Relaxed structures from a DFT study of gaseous V(SH)4; name: tetrakis(sulfanyl)vanadium

They can include metastable forms and fragments. An ion may have rearranged or come apart. Learned potentials proposed many of the starting structures.

The neutral form of V(SH)4 (4 H, 4 S and 1 V atoms, doublet), relaxed in ωB97X-D3(BJ):
9
pbc="F F F"
V 0.001 0 0.001
S -1.785 0.933 0.882
H -2.592 0.629 -0.15
S 1.739 0.564 1.225
H 1.441 1.874 1.245
S -0.131 -2.195 -0.028
H -0.006 -2.333 1.303
S 0.181 0.699 -2.076
H 1.152 -0.171 -2.403

The cation of V(SH)4 (4 H, 4 S and 1 V atoms, charge +1, singlet), relaxed in ωB97X-D3(BJ):
9
pbc="F F F"
V -0.149 -0.136 0.153
S -0.764 -0.537 2.145
H -1.096 0.771 2.256
S -1.914 0.298 -0.974
H -1.174 0.663 -2.044
S 1.415 1.342 0.206
H 1.363 1.506 -1.133
S 0.541 -2.031 -0.559
H 1.779 -1.876 -0.05

The anion of V(SH)4 (4 H, 4 S and 1 V atoms, charge -1, triplet), relaxed in ωB97X-D3(BJ):
9
pbc="F F F"
V 0 -0.001 -0.001
S -2.063 0.692 0.782
H -2.725 0.282 -0.31
S 1.417 1.433 1.133
H 2.46 0.591 1.093
S 0.448 -2.239 0.382
H -0.229 -2.279 1.539
S 0.2 0.106 -2.303
H 0.491 1.415 -2.314
